Relaxed structures from a DFT study of Nb on Si's site in SiC (P63mc)

They can include metastable forms and reference structures, such as a clean host or a free molecule. Learned potentials proposed many of the starting structures, and made any amorphous part.

A periodic cell (C48NbSi47, charge -3, atomic moments summing to 1.8 μB), relaxed in r2SCAN:
96
Lattice="0 0 10.0772 9.2335 5.3309 0 0 10.6619 0" pbc="T T T"
Si 0.003 0.002 0.005
Si 1.55 2.681 0.003
Si 4.631 2.686 0.005
Si 0.003 5.329 0.007
Si 3.096 5.344 0.006
Si 6.167 5.345 0.01
Si 1.541 7.999 0.007
Si 4.616 8.013 0.01
Si 7.691 8.01 0.004
Si 3.07 10.676 0.006
Si 6.152 10.674 0.007
Si 7.701 13.33 0.01
C 1.722 2.781 1.82
C 7.525 8.097 1.819
C 9.228 15.807 1.822
C 0.001 5.331 1.895
C 6.157 5.339 1.894
C 3.105 5.367 1.888
C 1.547 7.966 1.89
C 4.585 8.014 1.892
C 3.072 10.675 1.894
C 6.127 10.696 1.89
C 4.654 13.344 1.888
C 7.687 13.302 1.891
Si 3.11 1.808 2.512
Si 1.574 4.468 2.512
Si 4.62 4.453 2.512
Si 3.078 7.118 2.514
Si 6.142 7.131 2.513
Si 1.529 9.741 2.505
Si 4.606 9.783 2.52
Si 7.654 9.793 2.505
Si 6.157 12.446 2.513
Si 9.229 12.438 2.52
Si 7.701 15.093 2.514
Nb 0.011 1.792 2.568
C 3.074 1.787 4.414
C 1.537 4.448 4.414
C 4.613 4.45 4.412
C 7.69 4.44 4.417
C 3.074 7.115 4.41
C 6.144 7.119 4.417
C 1.529 9.774 4.412
C 4.607 9.78 4.414
C 7.682 9.777 4.412
C 6.152 12.445 4.41
C 9.226 12.44 4.415
C 9.228 7.112 4.678
Si 4.615 2.671 5.037
Si 3.073 5.34 5.037
Si 6.162 5.343 5.037
Si 1.534 7.998 5.035
Si 4.611 8.003 5.037
Si 3.066 10.674 5.034
Si 6.147 10.67 5.035
Si 9.23 10.658 5.034
Si 7.689 13.332 5.038
Si 1.534 2.671 5.08
Si 9.226 5.339 5.078
Si 7.691 7.997 5.078
C 4.623 2.675 6.922
C 3.083 5.343 6.923
C 6.152 5.338 6.922
C 1.538 7.995 6.922
C 4.606 8.007 6.926
C 3.072 10.668 6.921
C 6.147 10.674 6.921
C 9.228 10.667 6.921
C 7.691 13.325 6.926
C 1.563 2.688 6.965
C 7.666 8.021 6.966
C 0 10.637 6.967
Si 1.54 0.894 7.567
Si 3.099 3.574 7.569
Si 6.16 3.566 7.558
Si 1.539 6.219 7.552
Si 4.622 6.229 7.559
Si 7.693 6.226 7.56
Si 0.002 8.87 7.571
Si 3.069 8.897 7.559
Si 6.137 8.905 7.571
Si 9.232 8.895 7.566
Si 7.693 11.549 7.559
Si 4.609 11.562 7.552
C 3.111 3.58 9.437
C 1.549 6.221 9.45
C 7.695 6.227 9.445
C 0.007 8.866 9.44
C 6.136 8.911 9.439
C 4.616 11.569 9.45
C 1.55 0.899 9.452
C 0.008 3.57 9.45
C 6.173 3.568 9.452
C 4.631 6.24 9.453
C 3.075 8.898 9.454
C 7.698 11.553 9.455

A periodic cell (C48NbSi47, charge -3, atomic moments summing to 1.2 μB), relaxed in r2SCAN:
96
Lattice="0 0 10.0772 9.2335 5.3309 0 0 10.6619 0" pbc="T T T"
Si 4.638 2.686 0.006
Si 0.007 5.332 0.006
Si 6.172 5.348 0.008
Si 3.101 5.351 0.006
Si 1.545 7.997 0.004
Si 4.619 8.019 0.008
Si 3.077 10.68 0.007
Si 6.153 10.679 0.004
Si 7.709 13.331 0.008
C 1.728 2.783 1.819
C 7.541 8.059 1.815
C 9.205 15.841 1.817
C -0.001 5.328 1.892
C 6.153 5.336 1.893
C 3.104 5.373 1.889
C 1.545 7.974 1.89
C 4.585 8.02 1.891
C 3.07 10.674 1.893
C 6.133 10.69 1.889
C 4.661 13.34 1.889
C 7.693 13.301 1.891
Si 3.114 1.801 2.509
Si 1.569 4.473 2.51
Si 4.619 4.451 2.517
Si 3.076 7.125 2.521
Si 6.128 7.124 2.502
Si 1.52 9.759 2.51
Si 4.602 9.784 2.52
Si 7.665 9.774 2.51
Si 6.163 12.441 2.52
Si 9.228 12.432 2.519
Si 7.688 15.085 2.503
Nb 0.052 1.813 2.614
C 3.07 1.784 4.415
C 1.533 4.444 4.415
C 4.609 4.448 4.411
C 7.689 4.442 4.412
C 3.072 7.113 4.413
C 6.146 7.117 4.411
C 1.525 9.771 4.412
C 4.603 9.779 4.413
C 7.678 9.775 4.412
C 6.15 12.445 4.412
C 9.225 12.437 4.413
C 9.222 7.109 4.697
Si 4.614 2.672 5.038
Si 3.073 5.338 5.038
Si 6.157 5.341 5.036
Si 1.533 7.996 5.035
Si 4.61 8.001 5.037
Si 3.063 10.671 5.038
Si 6.144 10.67 5.034
Si 9.226 10.656 5.037
Si 7.688 13.332 5.036
Si 1.535 2.671 5.087
Si 9.225 5.333 5.085
Si 7.686 8.001 5.082
C 4.619 2.676 6.924
C 3.079 5.341 6.924
C 6.152 5.338 6.923
C 1.534 7.991 6.921
C 4.603 8.005 6.926
C 3.068 10.668 6.926
C 6.141 10.673 6.92
C 9.225 10.664 6.925
C 7.687 13.325 6.925
C 1.561 2.686 6.971
C 7.663 8.02 6.968
C 9.23 15.966 6.97
Si 1.536 0.894 7.566
Si 3.098 3.574 7.565
Si 6.16 3.565 7.554
Si 1.537 6.218 7.551
Si 4.62 6.23 7.553
Si 7.692 6.227 7.556
Si 0.001 8.868 7.566
Si 3.067 8.893 7.555
Si 6.135 8.907 7.565
Si 9.23 8.891 7.565
Si 4.608 11.563 7.55
Si 7.689 11.55 7.553
C 3.122 3.587 9.44
C 7.701 6.231 9.444
C 0.015 8.864 9.439
C 6.138 8.921 9.438
C 4.62 11.573 9.45
C 1.546 0.903 9.459
C 0.011 3.564 9.458
C 6.18 3.57 9.452
C 1.554 6.222 9.451
C 4.637 6.245 9.451
C 3.077 8.903 9.452
C 7.703 11.554 9.451
Si 1.577 2.695 10.064
Si 7.675 8.009 10.069
Si 9.227 15.982 10.071

A periodic cell (C48NbSi47, charge -2, atomic moments summing to 1 μB), relaxed in r2SCAN:
96
Lattice="0 0 10.0772 9.2335 5.3309 0 0 10.6619 0" pbc="T T T"
C 1.708 2.766 1.813
C 7.543 8.061 1.812
C 9.21 15.833 1.812
C 6.154 5.333 1.883
C 3.103 5.36 1.88
C 1.542 7.964 1.879
C 4.58 8.01 1.881
C 3.066 10.666 1.883
C 6.127 10.685 1.88
C 9.23 10.653 1.883
C 4.653 13.338 1.88
C 7.687 13.293 1.881
Si 4.621 4.448 2.507
Si 1.566 4.469 2.498
Si 3.074 7.114 2.512
Si 6.125 7.123 2.495
Si 1.523 9.746 2.499
Si 4.6 9.778 2.51
Si 7.662 9.776 2.5
Si 6.157 12.437 2.512
Si 9.226 12.426 2.509
Si 3.113 12.454 2.497
Si 7.687 15.075 2.494
Nb 0.037 1.8 2.619
C 3.075 1.782 4.405
C 1.539 4.442 4.406
C 4.618 4.447 4.403
C 3.076 7.11 4.405
C 6.153 7.116 4.404
C 1.531 9.769 4.404
C 4.609 9.778 4.405
C 7.684 9.774 4.405
C 6.154 12.443 4.404
C 9.231 12.435 4.404
C 7.696 15.104 4.404
C 9.226 7.108 4.695
Si 4.618 2.67 5.026
Si 3.08 5.334 5.026
Si 6.163 5.339 5.027
Si 1.537 7.994 5.025
Si 4.614 7.999 5.026
Si 3.067 10.666 5.026
Si 6.149 10.667 5.025
Si 9.228 10.656 5.026
Si 7.693 13.329 5.025
Si 1.543 2.671 5.083
Si 9.23 5.328 5.076
Si 7.687 8 5.075
C 4.616 2.669 6.913
C 3.078 5.333 6.913
C 6.149 5.331 6.916
C 1.532 7.985 6.913
C 4.602 8 6.914
C 3.065 10.662 6.917
C 6.139 10.667 6.912
C 9.225 10.657 6.916
C 7.687 13.318 6.913
C 1.557 2.679 6.965
C 7.66 8.014 6.961
C 9.228 15.961 6.962
Si 6.158 3.555 7.543
Si 1.535 6.212 7.545
Si 4.616 6.226 7.544
Si 3.064 8.886 7.546
Si 7.686 11.543 7.545
Si 4.606 11.556 7.545
Si 1.532 0.885 7.559
Si 3.093 3.566 7.556
Si 7.689 6.22 7.551
Si 6.13 8.9 7.557
Si 9.224 8.885 7.559
Si 9.231 14.191 7.557
C 3.107 3.573 9.431
C 1.542 6.209 9.442
C 4.622 6.232 9.442
C 7.69 6.22 9.441
C 0.001 8.85 9.43
C 3.064 8.89 9.442
C 6.123 8.907 9.431
C 7.69 11.541 9.441
C 4.607 11.561 9.442
C 6.167 14.219 9.441
C 1.532 0.891 9.451
C 9.231 8.883 9.45
Si 1.563 2.682 10.055
Si 4.626 2.675 10.071
Si 3.088 5.338 10.072
Si 6.16 5.337 10.074
Si 1.533 7.985 10.071
Si 4.605 8.008 10.074
Si 7.662 8.004 10.059
Si 3.064 10.668 10.074
Si 6.141 10.667 10.072
Si 9.229 10.652 10.073
Si 7.696 13.316 10.072
Si 9.219 15.966 10.059

A periodic cell (C48NbSi47, atomic moments summing to 0.7 μB), relaxed in r2SCAN:
96
Lattice="0 0 10.0772 9.2335 5.3309 0 0 10.6619 0" pbc="T T T"
Si 0 5.327 -0.001
Si 6.16 5.333 0.001
Si 4.609 8.003 -0.001
Si 3.075 10.664 -0.001
C 1.682 2.746 1.807
C 7.564 8.084 1.843
C 0.012 10.507 1.84
C 0.001 5.326 1.889
C 3.102 5.346 1.882
C 6.164 5.335 1.891
C 1.552 7.962 1.885
C 4.593 8.006 1.887
C 3.075 10.665 1.889
C 6.133 10.69 1.885
C 4.643 13.34 1.882
C 7.693 13.302 1.886
Nb 0.025 1.792 2.549
Si 4.623 4.446 2.516
Si 1.567 4.471 2.51
Si 0.001 7.1 2.517
Si 3.082 7.106 2.518
Si 6.122 7.117 2.512
Si 1.557 9.726 2.517
Si 4.61 9.778 2.517
Si 7.662 9.813 2.517
Si 3.118 12.448 2.51
Si 6.156 12.444 2.518
Si 7.687 15.072 2.512
C 3.071 1.778 4.408
C 1.536 4.436 4.408
C 4.615 4.442 4.41
C 3.073 7.104 4.41
C 6.144 7.109 4.413
C 1.533 9.766 4.416
C 4.61 9.773 4.411
C 7.684 9.772 4.416
C 6.15 12.437 4.41
C 9.23 12.433 4.411
C 7.69 15.094 4.413
C 9.21 7.096 4.602
Si 4.617 2.666 5.034
Si 3.078 5.33 5.034
Si 6.154 5.33 5.037
Si 1.536 7.988 5.037
Si 4.607 7.997 5.036
Si 3.072 10.661 5.036
Si 6.147 10.664 5.037
Si 9.229 10.657 5.036
Si 7.69 13.318 5.036
Si 1.545 2.67 5.067
Si 7.661 8.001 5.079
Si 9.22 15.963 5.079
C 1.554 2.674 6.95
C -0.001 5.327 6.923
C 3.083 5.335 6.917
C 6.158 5.332 6.924
C 1.539 7.988 6.923
C 4.61 7.999 6.922
C 3.075 10.663 6.923
C 6.149 10.665 6.923
C 4.624 13.329 6.918
C 7.694 13.319 6.922
C 7.676 8.005 6.956
C -0.001 10.641 6.956
Si -0.001 3.555 7.56
Si 3.097 3.564 7.55
Si 1.542 6.213 7.554
Si 4.62 6.224 7.554
Si 7.694 6.218 7.565
Si 0.002 8.864 7.561
Si 3.072 8.885 7.555
Si 6.139 8.895 7.561
Si 1.541 11.548 7.56
Si 7.693 11.544 7.555
Si 4.613 11.555 7.554
Si 6.163 14.215 7.554
C 3.108 3.571 9.426
C 1.544 6.21 9.449
C 4.626 6.227 9.45
C 0.004 8.859 9.442
C 6.136 8.9 9.443
C 4.612 11.558 9.449
C 6.168 14.219 9.45
C 1.539 0.889 9.452
C 0 3.552 9.452
C 7.698 6.221 9.46
C 3.072 8.887 9.45
C 7.694 11.543 9.45
Si 1.57 2.683 10.029
Si 4.628 2.672 10.071
Si 3.089 5.336 10.071
Si 1.541 7.984 10.076
Si 7.671 8.008 10.057
Si 6.147 10.67 10.076
Si 7.697 13.317 10.076
Si 9.232 15.966 10.055

A periodic cell (C92NbSi91, charge +1), relaxed in r2SCAN:
184
Lattice="1.5389 7.9964 10.0772 10.7724 7.9964 0 -9.2335 10.6619 0" pbc="T T T"
Si -1.562 2.717 0.005
Si 1.562 2.718 0.005
Si -3.081 5.346 0.003
Si -0.001 5.341 0.002
Si 3.081 5.347 0.003
Si 6.146 5.327 0.002
Si -4.61 7.994 0.002
Si -1.538 7.999 0
Si 1.534 7.999 0.001
Si 4.601 7.998 0.002
Si 7.639 7.989 0.005
Si -6.098 10.656 0.006
Si -3.062 10.656 0.003
Si 0.003 10.659 0.001
Si 3.078 10.66 -0.001
Si 6.151 10.665 0.002
Si -4.61 13.33 0.003
Si -1.548 13.312 0.003
Si 1.539 13.316 0.001
Si 4.628 13.315 0.003
Si -0.034 15.946 0.006
Si 3.111 15.947 0.006
C 1.541 2.668 1.888
C 0 5.334 1.89
C 3.077 5.334 1.891
C -4.614 7.996 1.89
C -1.538 7.998 1.89
C 1.538 7.998 1.89
C 4.613 7.997 1.89
C 7.689 7.995 1.889
C -6.151 10.66 1.89
C -3.075 10.66 1.889
C 0.002 10.662 1.889
C 3.079 10.662 1.889
C 6.158 10.662 1.889
C 9.231 10.666 1.889
C -4.618 13.326 1.89
C -1.542 13.323 1.889
C 1.539 13.325 1.887
C 4.621 13.324 1.89
C 7.695 13.331 1.89
C -3.082 15.99 1.889
C -0.004 15.986 1.889
C 3.081 15.986 1.889
C 1.538 18.656 1.981
Si 1.539 4.449 2.523
Si -1.541 4.452 2.524
Si -3.075 7.11 2.522
Si 0.001 7.112 2.521
Si 3.074 7.111 2.522
Si 6.145 7.103 2.522
Si -4.607 9.77 2.525
Si -1.536 9.774 2.52
Si 1.54 9.775 2.519
Si 4.617 9.775 2.518
Si 7.69 9.775 2.524
Si 10.772 9.802 2.543
Si -6.151 12.44 2.525
Si -3.079 12.435 2.522
Si -0.001 12.438 2.519
Si 3.08 12.438 2.518
Si 6.159 12.439 2.522
Si -4.62 15.103 2.522
Si -1.548 15.096 2.523
Si 1.538 15.096 2.523
Si 4.626 15.097 2.525
Si -0.027 17.752 2.542
Si 3.104 17.752 2.543
C 1.539 4.442 4.415
C 0.001 7.11 4.42
C 3.076 7.109 4.42
C -4.615 9.773 4.416
C -1.539 9.774 4.413
C 1.539 9.773 4.418
C 4.618 9.775 4.412
C 7.694 9.772 4.416
C -6.157 12.437 4.416
C -3.079 12.437 4.415
C -0.002 12.44 4.412
C 3.078 12.441 4.411
C 6.156 12.439 4.416
C 9.231 12.44 4.415
C -4.617 15.102 4.414
C -1.542 15.102 4.414
C 1.538 15.103 4.414
C 4.617 15.103 4.415
C 7.693 15.105 4.415
C -3.08 17.769 4.413
C -0.008 17.764 4.425
C 3.084 17.764 4.426
C 1.538 20.442 4.426
Si -0.003 5.329 5.031
Si -1.543 7.997 5.031
Si 1.539 7.998 5.042
Si 4.619 7.998 5.03
Si -3.077 10.662 5.039
Si -0.001 10.666 5.029
Si 3.08 10.667 5.029
Si 6.155 10.663 5.039
Si 9.228 10.665 5.043
Si -4.615 13.326 5.04
Si -1.54 13.326 5.038
Si 1.538 13.326 5.036
Si 4.617 13.327 5.038
Si 7.692 13.329 5.039
Si -6.153 15.991 5.032
Si -3.079 15.991 5.037
Si -0.003 15.986 5.043
Si 3.078 15.986 5.044
Si 6.154 15.992 5.039
Si -1.544 18.658 5.043
Si 1.539 18.656 5.039
Si 4.621 18.658 5.045
Si 3.081 21.326 5.045
C -3.078 10.663 6.929
C -0.004 10.673 6.918
C 3.082 10.674 6.918
C 6.157 10.663 6.929
C -4.614 13.325 6.927
C -1.54 13.331 6.926
C 1.538 13.327 6.926
C 4.617 13.332 6.926
C 7.694 13.328 6.928
C 10.765 13.318 6.919
C -6.147 15.983 6.919
C -3.078 15.993 6.926
C -0.001 15.991 6.928
C 3.077 15.991 6.929
C 6.151 15.993 6.926
C 9.222 15.991 6.919
C -4.604 18.656 6.918
C -1.537 18.657 6.927
C 1.539 18.656 6.925
C 4.618 18.657 6.93
C -0.003 21.321 6.928
C 3.079 21.322 6.931
C 1.539 7.996 6.968
Si -0.036 8.906 7.519
Si 3.115 8.906 7.518
Si 1.539 11.555 7.549
Si -7.694 16.839 7.521
Si -1.546 11.56 7.556
Si 4.624 11.56 7.556
Si 7.695 11.552 7.561
Si -3.078 14.218 7.558
Si 0 14.217 7.558
Si 3.077 14.216 7.559
Si 6.154 14.219 7.559
Si 9.23 14.214 7.551
Si -4.613 16.88 7.551
Si -1.538 16.88 7.558
Si 1.538 16.879 7.558
Si 4.613 16.88 7.56
Si 7.683 16.883 7.556
Si -3.067 19.549 7.558
Si 0.002 19.544 7.559
Si 3.078 19.542 7.56
Si 6.155 19.545 7.561
Si 1.535 22.202 7.558
Si 4.622 22.201 7.559
C 3.212 8.962 9.403
C 1.539 11.553 9.449
C 9.231 14.214 9.45
C -4.615 16.881 9.45
C 10.641 16.956 9.405
C 3.077 24.726 9.406
C -1.553 11.574 9.452
C 4.633 11.573 9.453
C -3.079 14.22 9.453
C 0 14.219 9.454
C 3.077 14.219 9.454
C 6.155 14.223 9.454
C -1.539 16.879 9.453
C 1.538 16.882 9.453
C 4.609 16.881 9.454
C 7.669 16.884 9.453
C -3.049 19.548 9.454
C 0.005 19.54 9.453
C 3.08 19.542 9.453
C 6.158 19.543 9.454
C -1.538 22.212 9.455
C 1.528 22.186 9.453
C 4.629 22.187 9.454
Nb 1.542 7.998 10.017

A periodic cell (C92NbSi91, charge -1, atomic moments summing to 1.3 μB), relaxed in r2SCAN:
184
Lattice="1.5389 7.9964 10.0772 10.7724 7.9964 0 -9.2335 10.6619 0" pbc="T T T"
Si -1.579 2.702 0.007
Si 1.58 2.703 0.007
Si -0.001 5.326 0.005
Si 6.161 5.336 -0.001
Si -3.091 5.353 0.003
Si 3.091 5.352 0.006
Si -4.628 8.002 0.002
Si -1.542 7.994 0.004
Si 1.529 7.994 0.005
Si 4.596 8.002 0.006
Si 7.645 8.012 0.006
Si -6.104 10.681 0.008
Si -3.057 10.653 0.003
Si 0.006 10.656 0.005
Si 3.078 10.657 0.002
Si -1.548 13.304 0.001
Si 4.627 13.307 0.002
Si -0.011 15.938 0.006
Si 3.089 15.94 0.006
C 1.545 2.671 1.894
C 0 5.331 1.896
C 3.08 5.337 1.897
C -4.618 7.997 1.891
C -1.538 7.993 1.896
C 1.536 7.993 1.896
C 4.609 7.996 1.896
C 7.688 7.996 1.893
C -6.146 10.663 1.896
C -3.072 10.658 1.893
C 0.003 10.656 1.897
C 3.076 10.658 1.894
C 6.157 10.662 1.889
C 9.229 10.668 1.894
C -4.615 13.327 1.889
C -1.541 13.321 1.891
C 1.539 13.324 1.886
C 4.62 13.322 1.891
C 7.692 13.333 1.891
C -3.077 15.993 1.887
C -0.003 15.983 1.894
C 3.081 15.984 1.894
C 1.54 18.659 1.952
Si -1.543 4.441 2.522
Si 1.541 4.439 2.525
Si -3.083 7.108 2.523
Si 0.002 7.106 2.532
Si 3.074 7.11 2.535
Si 6.157 7.108 2.521
Si -4.616 9.774 2.524
Si -1.539 9.771 2.526
Si 1.54 9.766 2.532
Si 4.62 9.774 2.522
Si 7.697 9.771 2.52
Si 10.773 9.759 2.513
Si -6.156 12.438 2.521
Si -3.078 12.436 2.522
Si 0.001 12.438 2.519
Si 3.078 12.439 2.518
Si 6.157 12.437 2.523
Si -4.612 15.104 2.519
Si -1.538 15.103 2.521
Si 1.539 15.104 2.519
Si 4.615 15.103 2.522
Si 0.014 17.776 2.511
Si 3.067 17.777 2.512
C 1.539 4.442 4.417
C 0.002 7.108 4.431
C 3.074 7.11 4.433
C -4.613 9.773 4.419
C -1.538 9.772 4.417
C 1.54 9.768 4.431
C 4.618 9.774 4.415
C 7.694 9.77 4.418
C -6.157 12.437 4.419
C -3.078 12.435 4.417
C 0 12.442 4.411
C 3.077 12.442 4.41
C 6.156 12.437 4.418
C 9.228 12.438 4.413
C -4.615 15.1 4.411
C -1.542 15.103 4.416
C 1.538 15.104 4.417
C 4.617 15.103 4.417
C 7.69 15.104 4.414
C -3.079 17.767 4.411
C -0.008 17.762 4.422
C 3.089 17.763 4.423
C 1.539 20.445 4.424
Si -0.005 5.323 5.037
Si -1.546 7.993 5.039
Si 4.623 7.994 5.037
Si -3.077 10.66 5.044
Si 0 10.669 5.038
Si 3.081 10.669 5.037
Si 6.158 10.659 5.044
Si 9.234 10.659 5.041
Si -4.618 13.324 5.04
Si -1.54 13.329 5.038
Si 1.539 13.33 5.04
Si 4.617 13.329 5.039
Si 7.694 13.327 5.042
Si -6.151 15.986 5.037
Si -3.079 15.992 5.039
Si -0.003 15.994 5.041
Si 3.078 15.994 5.042
Si 6.153 15.993 5.04
Si -1.537 18.652 5.04
Si 1.54 18.656 5.028
Si 4.616 18.655 5.043
Si 3.074 21.323 5.046
Si 1.538 7.994 5.088
C -3.076 10.66 6.932
C -0.004 10.683 6.911
C 3.084 10.683 6.91
C 6.156 10.661 6.933
C -4.61 13.321 6.927
C -1.539 13.335 6.926
C 1.539 13.328 6.93
C 4.617 13.335 6.926
C 7.693 13.329 6.93
C 10.757 13.311 6.91
C -6.139 15.977 6.91
C -3.079 15.994 6.927
C 0 15.99 6.931
C 3.075 15.99 6.932
C 6.147 15.993 6.926
C 9.212 15.987 6.912
C -4.596 18.653 6.91
C -1.534 18.653 6.928
C 1.541 18.653 6.927
C 4.618 18.656 6.933
C -0.007 21.316 6.929
C 3.079 21.321 6.936
C 1.539 7.996 7.012
Si -0.058 8.919 7.558
Si 3.137 8.918 7.558
Si 1.54 11.546 7.559
Si -1.541 11.562 7.564
Si 4.621 11.562 7.564
Si 7.695 11.55 7.562
Si -3.079 14.22 7.56
Si 0.001 14.216 7.563
Si 3.077 14.215 7.564
Si 6.155 14.22 7.562
Si 9.239 14.217 7.559
Si -7.694 16.811 7.556
Si -4.622 16.885 7.559
Si -1.54 16.878 7.562
Si 1.537 16.879 7.562
Si 4.611 16.88 7.564
Si 7.683 16.878 7.565
Si -3.066 19.543 7.565
Si 0.002 19.54 7.561
Si 3.078 19.543 7.561
Si 6.158 19.543 7.563
Si 1.53 22.202 7.564
Si 4.625 22.203 7.564
C 3.31 9.02 9.384
C 10.542 17.016 9.383
C 3.077 24.61 9.382
C 1.539 11.546 9.456
C -1.565 11.599 9.455
C 4.645 11.599 9.457
C -3.086 14.227 9.455
C 0 14.217 9.459
C 3.077 14.216 9.46
C 6.161 14.231 9.457
C 9.241 14.219 9.453
C -4.624 16.889 9.454
C -1.542 16.874 9.459
C 1.533 16.878 9.46
C 4.598 16.878 9.459
C 7.644 16.882 9.456
C -3.021 19.546 9.457
C 0.011 19.528 9.457
C 3.08 19.536 9.457
C 6.158 19.534 9.457
C -1.533 22.215 9.456
C 1.513 22.163 9.455
C 4.643 22.164 9.455
Nb 1.541 7.995 9.816
Si 7.695 18.657 10.076
Si -3.071 21.327 10.075
Si 3.078 21.315 10.073

A periodic cell (C92NbSi91, atomic moments summing to 0.7 μB), relaxed in r2SCAN:
184
Lattice="1.5389 7.9964 10.0772 10.7724 7.9964 0 -9.2335 10.6619 0" pbc="T T T"
Si -1.571 2.727 0.008
Si 1.568 2.697 0.002
Si 0.001 5.337 0.004
Si 3.086 5.347 0.004
Si 6.156 5.332 0.002
Si -3.087 5.355 0.004
Si -4.617 8 0.002
Si -1.539 7.998 0.004
Si 1.534 7.998 0.004
Si 4.601 8.001 0.006
Si 7.65 8.005 0.005
Si -6.119 10.674 0.003
Si -3.064 10.656 0.003
Si 0.004 10.658 0.004
Si 3.079 10.658 0.002
Si 6.155 10.665 0.002
Si -4.612 13.329 0
Si -1.547 13.308 0.004
Si 1.542 13.315 0
Si 4.631 13.308 0.004
Si -0.017 15.941 0.007
Si 3.114 15.933 0.009
C 1.542 2.665 1.889
C 0.001 5.332 1.894
C 3.079 5.334 1.894
C -4.616 7.997 1.891
C -1.538 7.996 1.894
C 1.537 7.996 1.894
C 4.611 7.996 1.895
C 7.689 7.997 1.891
C -6.153 10.663 1.89
C -3.076 10.66 1.891
C 0.002 10.66 1.894
C 3.078 10.66 1.893
C 6.158 10.663 1.89
C 9.232 10.669 1.894
C -4.616 13.327 1.889
C -1.542 13.322 1.891
C 1.54 13.324 1.888
C 4.622 13.323 1.891
C 7.694 13.333 1.892
C -3.078 15.992 1.889
C -0.003 15.983 1.893
C 3.083 15.985 1.895
C 1.525 18.646 1.977
Si -1.541 4.446 2.525
Si 1.54 4.441 2.522
Si -3.079 7.11 2.524
Si 0.001 7.109 2.527
Si 3.074 7.109 2.529
Si 6.153 7.107 2.521
Si -4.615 9.773 2.523
Si -1.539 9.773 2.523
Si 1.54 9.77 2.526
Si 4.619 9.774 2.521
Si 7.694 9.774 2.524
Si 10.774 9.772 2.526
Si -6.155 12.438 2.521
Si -3.079 12.436 2.522
Si 0.001 12.439 2.52
Si 3.08 12.439 2.519
Si 6.159 12.438 2.524
Si -4.615 15.103 2.52
Si -1.542 15.098 2.524
Si 1.54 15.1 2.523
Si 4.621 15.1 2.526
Si -0.011 17.761 2.539
Si 3.081 17.769 2.528
C 1.539 4.44 4.415
C 0.001 7.109 4.427
C 3.074 7.108 4.427
C -4.616 9.773 4.417
C -1.539 9.774 4.416
C 1.539 9.771 4.426
C 4.618 9.774 4.414
C 7.694 9.77 4.418
C -6.158 12.437 4.417
C -3.079 12.436 4.416
C 0 12.442 4.412
C 3.078 12.443 4.411
C 6.157 12.438 4.419
C 9.23 12.439 4.416
C -4.615 15.101 4.413
C -1.542 15.101 4.417
C 1.537 15.105 4.418
C 4.618 15.103 4.418
C 7.692 15.105 4.416
C -3.08 17.767 4.411
C -0.015 17.759 4.433
C 3.084 17.762 4.425
C 1.536 20.44 4.424
Si -0.003 5.326 5.036
Si -1.544 7.996 5.036
Si 4.622 7.995 5.032
Si -3.078 10.661 5.042
Si -0.002 10.669 5.034
Si 3.08 10.67 5.032
Si 6.157 10.661 5.042
Si 9.231 10.661 5.043
Si -4.617 13.324 5.04
Si -1.541 13.328 5.039
Si 1.539 13.329 5.039
Si 4.617 13.328 5.04
Si 7.694 13.329 5.042
Si -6.152 15.986 5.035
Si -3.079 15.992 5.038
Si -0.005 15.988 5.047
Si 3.078 15.99 5.044
Si 6.154 15.994 5.041
Si -1.543 18.653 5.045
Si 1.535 18.653 5.035
Si 4.616 18.656 5.044
Si 3.076 21.322 5.045
Si 1.538 7.996 5.064
C -3.076 10.662 6.931
C -0.004 10.68 6.915
C 3.083 10.682 6.911
C 6.157 10.662 6.931
C -4.611 13.323 6.927
C -1.539 13.334 6.927
C 1.539 13.33 6.929
C 4.619 13.335 6.927
C 7.695 13.33 6.931
C 10.765 13.317 6.918
C -6.143 15.979 6.917
C -3.077 15.993 6.926
C 0 15.99 6.933
C 3.077 15.991 6.932
C 6.151 15.994 6.928
C 9.221 15.99 6.918
C -4.599 18.654 6.91
C -1.536 18.655 6.931
C 1.539 18.655 6.928
C 4.618 18.657 6.932
C -0.004 21.32 6.93
C 3.079 21.321 6.934
C 1.542 7.999 6.992
Si -0.044 8.915 7.539
Si 3.13 8.916 7.535
Si -7.691 16.828 7.541
Si -1.543 11.563 7.562
Si 1.541 11.555 7.555
Si 4.622 11.562 7.56
Si 7.695 11.551 7.562
Si -3.077 14.219 7.56
Si 0 14.217 7.563
Si 3.078 14.217 7.563
Si 6.156 14.22 7.562
Si 9.236 14.217 7.556
Si -4.614 16.882 7.555
Si -1.538 16.88 7.562
Si 1.538 16.879 7.562
Si 4.613 16.88 7.563
Si 7.685 16.882 7.562
Si -3.067 19.546 7.562
Si 0.002 19.542 7.561
Si 3.078 19.542 7.561
Si 6.157 19.544 7.562
Si 1.534 22.202 7.562
Si 4.625 22.2 7.563
C 3.235 8.98 9.386
C 10.598 17.01 9.397
C 3.097 24.657 9.402
C -1.562 11.595 9.456
C 1.541 11.556 9.453
C 4.636 11.583 9.454
C -3.083 14.226 9.455
C 0.001 14.22 9.458
C 3.079 14.22 9.458
C 6.161 14.227 9.457
C 9.243 14.219 9.452
C -4.616 16.886 9.453
C -1.539 16.877 9.457
C 1.537 16.88 9.458
C 4.606 16.88 9.458
C 7.662 16.884 9.457
C -3.043 19.546 9.455
C 0.006 19.535 9.456
C 3.08 19.538 9.456
C 6.16 19.536 9.456
C -1.535 22.214 9.456
C 1.523 22.175 9.456
C 4.641 22.168 9.456
Nb 1.5 7.968 9.933
